Relaxed surfaces of MgHg2 (P6222)

Miller indices refer to the conventional cell with roughly a = 5.2 Å, c = 8.1 Å. A slab's termination, or an adsorbate's site, needn't be the most stable one. Unless it was free, the lattice is the bulk crystal's, which may come from another functional.

A (0001) slab (12 Hg and 6 Mg atoms), relaxed in r2SCAN:
18
Lattice="5.1445 0 0 -2.5722 4.4552 0 0 0 28.6834" pbc="T T F"
Hg 3.861 0.742 7.058
Hg -1.289 3.713 7.058
Mg 1.286 2.228 7.39
Hg 1.292 0.734 10.052
Mg -1.286 2.228 10.148
Hg 1.28 3.721 10.052
Mg 2.572 0 12.936
Hg 0.002 1.493 12.91
Hg 2.57 2.962 12.91
Mg 1.286 2.228 15.747
Hg 3.85 0.745 15.773
Hg -1.278 3.71 15.773
Mg -1.286 2.228 18.535
Hg 1.282 0.752 18.631
Hg 1.291 3.703 18.631
Mg 2.572 0 21.293
Hg -0.001 1.482 21.626
Hg 2.574 2.973 21.626
